Relaxed crystal structures

Zn3ZrO5 (P63/mmc), relaxed in r2SCAN:
{"group": "P6_3/mmc", "cell": {"a": 3.414, "c": 20.599}, "sites": [["Zn", "2b", 0, 0, 0.25], ["Zn", "4f", "1/3", "2/3", 0.1434], ["Zr", "2a", 0, 0, 0], ["O", "2c", "1/3", "2/3", 0.25], ["O", "4e", 0, 0, 0.1396], ["O", "4f", "1/3", "2/3", 0.0401]]}

Zn3ZrO5 (Pc), relaxed in r2SCAN:
{"group": "Pc", "cell": {"a": 7.247, "b": 5.557, "c": 5.606, "beta": 95.41}, "sites": [["Zr", "2a", 0, 0.1339, 0.75], ["O", "2a", 0.123, 0.1541, 0.0903], ["O", "2a", 0.8924, 0.1547, 0.4], ["O", "2a", 0.2624, 0.3259, 0.6748], ["Zn", "2a", 0.2737, 0.3468, 0.3206], ["O", "2a", 0.4955, 0.1739, 0.2185], ["Zn", "2a", 0.4893, 0.1529, 0.8591], ["O", "2a", 0.721, 0.3209, 0.7652], ["Zn", "2a", 0.6855, 0.365, 0.3996]]}

Zn3ZrO5 (Pc), no spin, relaxed in r2SCAN:
{"group": "Pc", "cell": {"a": 14.417, "b": 5.527, "c": 5.235, "beta": 91.22}, "sites": [["Zr", "2a", 0.0947, 0.1969, 0.676], ["Zr", "2a", 0.2402, 0.3023, 0.2036], ["O", "2a", 0.04, 0.1149, 0.2979], ["O", "2a", 0.1412, 0.4782, 0.9293], ["O", "2a", 0.1945, 0.0185, 0.9497], ["O", "2a", 0.2977, 0.3823, 0.5725], ["O", "2a", 0.3772, 0.1615, 0.1266], ["Zn", "2a", 0.3859, 0.1763, 0.7467], ["O", "2a", 0.5, 0.3336, 0.6348], ["Zn", "2a", 0.491, 0.3311, 0.2575], ["O", "2a", 0.6057, 0.1685, 0.1448], ["Zn", "2a", 0.6108, 0.1677, 0.768], ["O", "2a", 0.7242, 0.3311, 0.6531], ["Zn", "2a", 0.7174, 0.3328, 0.2757], ["O", "2a", 0.8295, 0.1664, 0.1579], ["Zn", "2a", 0.838, 0.1679, 0.7819], ["O", "2a", 0.9532, 0.3372, 0.6844], ["Zn", "2a", 0.9382, 0.3329, 0.2905]]}

Zn3ZrO5 (Pc), relaxed in r2SCAN:
{"group": "Pc", "cell": {"a": 29.402, "b": 5.455, "c": 5.239, "beta": 92.06}, "sites": [["Zr", "2a", 0.0468, 0.1981, 0.68], ["Zr", "2a", 0.1209, 0.2946, 0.2106], ["Zr", "2a", 0.2148, 0.2051, 0.5754], ["Zr", "2a", 0.2893, 0.3012, 0.1061], ["O", "2a", 0.0192, 0.1147, 0.302], ["O", "2a", 0.0732, 0.4819, 0.9324], ["O", "2a", 0.095, 0.011, 0.9615], ["O", "2a", 0.1539, 0.3946, 0.5752], ["O", "2a", 0.1821, 0.1063, 0.2105], ["O", "2a", 0.2415, 0.4853, 0.8273], ["O", "2a", 0.2627, 0.0161, 0.8514], ["O", "2a", 0.3182, 0.3818, 0.474], ["O", "2a", 0.3566, 0.1603, 0.0329], ["Zn", "2a", 0.3616, 0.1802, 0.656], ["O", "2a", 0.4175, 0.3331, 0.5442], ["Zn", "2a", 0.4134, 0.3277, 0.1675], ["O", "2a", 0.4703, 0.1707, 0.0593], ["Zn", "2a", 0.4721, 0.1696, 0.6833], ["O", "2a", 0.5275, 0.3295, 0.5697], ["Zn", "2a", 0.5263, 0.3301, 0.1929], ["O", "2a", 0.5825, 0.1713, 0.0822], ["Zn", "2a", 0.583, 0.1692, 0.7057], ["O", "2a", 0.6388, 0.3288, 0.5938], ["Zn", "2a", 0.6382, 0.3307, 0.2171], ["O", "2a", 0.6942, 0.1712, 0.1055], ["Zn", "2a", 0.6945, 0.1693, 0.729], ["O", "2a", 0.7505, 0.3286, 0.6179], ["Zn", "2a", 0.7497, 0.3308, 0.2411], ["O", "2a", 0.8055, 0.1706, 0.1287], ["Zn", "2a", 0.8065, 0.1698, 0.7523], ["O", "2a", 0.8629, 0.3288, 0.6429], ["Zn", "2a", 0.8605, 0.3311, 0.2661], ["O", "2a", 0.9154, 0.1669, 0.1504], ["Zn", "2a", 0.9196, 0.1713, 0.7757], ["O", "2a", 0.9768, 0.3377, 0.6839], ["Zn", "2a", 0.9689, 0.3297, 0.2911]]}

Zn3ZrO5 (Cmcm), relaxed in r2SCAN:
{"group": "Cmcm", "cell": {"a": 3.009, "b": 9.924, "c": 12.399}, "sites": [["Zn", "4a", 0, 0, 0], ["Zn", "8f", 0, 0.2658, 0.1022], ["Zr", "4c", 0, 0.5216, 0.25], ["O", "4c", 0, 0.1689, 0.25], ["O", "8f", 0, 0.3618, 0.5542], ["O", "8f", 0, 0.0789, 0.6497]]}

Zn3ZrO5 (Pca21), relaxed in r2SCAN:
{"group": "Pca2_1", "cell": {"a": 5.45, "b": 29.415, "c": 5.182}, "sites": [["Zr", "4a", 0.4598, 0.0454, 0.532], ["Zr", "4a", 0.5494, 0.1208, 0.0453], ["O", "4a", 0.3751, 0.0143, 0.1498], ["O", "4a", 0.7389, 0.0732, 0.7819], ["O", "4a", 0.2709, 0.0932, 0.7871], ["O", "4a", 0.6287, 0.1493, 0.4115], ["O", "4a", 0.4117, 0.1882, 0.9598], ["Zn", "4a", 0.4299, 0.1937, 0.5789], ["O", "4a", 0.5822, 0.2496, 0.4572], ["Zn", "4a", 0.5771, 0.2456, 0.0779], ["O", "4a", 0.4217, 0.3026, 0.961], ["Zn", "4a", 0.42, 0.3046, 0.581], ["O", "4a", 0.5786, 0.3602, 0.4592], ["Zn", "4a", 0.5796, 0.3591, 0.0789], ["O", "4a", 0.4223, 0.4155, 0.96], ["Zn", "4a", 0.4197, 0.4161, 0.5797], ["O", "4a", 0.5778, 0.4721, 0.4596], ["Zn", "4a", 0.5802, 0.4717, 0.0793]]}

ZrO2 (P42/mnm), no spin, relaxed in r2SCAN:
{"group": "P4_2/mnm", "cell": {"a": 4.868, "c": 3.257}, "sites": [["Zr", "2a", 0, 0, 0], ["O", "4f", 0.3058, 0.3058, 0]]}
